Relaxed structures: Fm-3m Ac(111) on P63/mmc WS2(0001)

4 cells of Ac(111) on 7 of WS2(0001), with [01-1] along [5-4-10]; the film is strained by +4.8% and +4.8% in the plane and −1.8% along its normal. The learned potential PET-MAD placed the film on the substrate, for up to three pairs of terminations. DFT then relaxed up to 6 Å on each side of the interface, with the rest of the substrate held and the rest of the film rigid, and the same atoms of each slab alone.

The interface (Ac16S56W28), relaxed in r2SCAN+rVV10:
100
Lattice="-1.5837 8.2292 0 -6.3348 -5.4861 0 0 0 48" pbc="T T F"
S -6.334 -1.83 7.169
S -3.166 -1.83 7.169
S -4.75 0.913 7.169
S -1.583 0.913 7.169
S -6.334 3.656 7.169
S -3.166 3.656 7.169
S -1.583 6.4 7.169
W -6.335 -3.659 8.73
W -4.752 -0.916 8.73
W -1.584 -0.916 8.73
W -6.335 1.827 8.73
W -3.168 1.827 8.73
W -4.752 4.57 8.73
W -1.584 4.57 8.73
S -6.335 -1.829 10.293
S -3.167 -1.829 10.293
S -4.751 0.914 10.293
S -1.584 0.914 10.293
S -6.335 3.657 10.293
S -3.167 3.657 10.293
S -1.584 6.4 10.293
S -6.335 -3.657 13.345
S -4.751 -0.914 13.345
S -1.584 -0.914 13.345
S -6.335 1.829 13.345
S -3.167 1.829 13.345
S -4.751 4.572 13.345
S -1.584 4.572 13.345
W -6.335 -1.829 14.907
W -3.167 -1.829 14.907
W -4.751 0.914 14.907
W -1.584 0.914 14.907
W -6.335 3.657 14.907
W -3.167 3.657 14.907
W -1.584 6.401 14.907
S -6.335 -3.657 16.469
S -4.751 -0.914 16.469
S -1.584 -0.914 16.469
S -6.335 1.829 16.469
S -3.167 1.829 16.469
S -4.751 4.572 16.469
S -1.584 4.572 16.469
S -6.335 -1.829 19.555
S -3.167 -1.829 19.555
S -4.751 0.914 19.555
S -1.584 0.914 19.555
S -6.335 3.657 19.555
S -3.167 3.657 19.555
S -1.584 6.401 19.555
W -6.335 -3.657 21.117
W -4.751 -0.914 21.117
W -1.584 -0.914 21.117
W -6.335 1.829 21.117
W -3.167 1.829 21.117
W -4.751 4.572 21.117
W -1.584 4.572 21.117
S -6.335 -1.829 22.679
S -3.167 -1.829 22.679
S -4.751 0.914 22.679
S -1.584 0.914 22.679
S -6.335 3.657 22.679
S -3.167 3.657 22.679
S -1.584 6.401 22.679
S -6.348 -3.672 25.791
S -4.764 -0.901 25.788
S -1.604 -0.9 25.797
S -6.319 1.845 25.801
S -3.167 1.83 25.822
S -1.587 4.548 25.798
S -4.732 4.57 25.8
W -1.586 6.395 27.33
W -6.321 -1.852 27.357
W -3.199 -1.829 27.355
W -4.736 0.908 27.38
W -1.589 0.931 27.387
W -3.168 3.646 27.39
W -6.329 3.693 27.359
S -1.592 -0.958 28.916
S -6.364 1.853 28.911
S -1.54 4.588 28.928
S -6.331 -3.667 29.005
S -4.764 -0.911 28.996
S -4.747 4.588 29.002
S -3.172 1.822 29.057
Ac -4.808 -2.655 31.632
Ac -1.568 0.259 31.638
Ac -2.642 4.132 31.647
Ac -5.509 1.238 31.717
Ac -2.415 -1.959 34.788
Ac -6.422 -0.763 34.818
Ac -3.202 2.047 34.834
Ac -7.097 3.395 34.796
Ac -3.967 -0.213 38.11
Ac -0.8 2.53 38.11
Ac -4.759 3.902 38.11
Ac -1.592 6.645 38.11
Ac -4.777 -2.5 41.151
Ac -1.609 0.243 41.151
Ac -5.569 1.615 41.151
Ac -2.401 4.358 41.151

The strained slab of Fm-3m Ac(111) alone (Ac16), relaxed in r2SCAN+rVV10:
16
Lattice="-1.5837 8.2292 0 -6.3348 -5.4861 0 0 0 22.4" pbc="T T F"
Ac -4.893 -2.667 6.429
Ac -1.729 0.074 6.431
Ac -5.684 1.446 6.43
Ac -2.52 4.187 6.433
Ac -5.631 -4.811 9.49
Ac -2.464 -2.069 9.493
Ac -6.423 -0.696 9.492
Ac -3.256 2.046 9.493
Ac -3.977 -0.283 12.8
Ac -0.809 2.46 12.8
Ac -4.769 3.832 12.8
Ac -1.601 6.575 12.8
Ac -4.786 -2.57 15.841
Ac -1.619 0.173 15.841
Ac -5.578 1.545 15.841
Ac -2.411 4.288 15.841
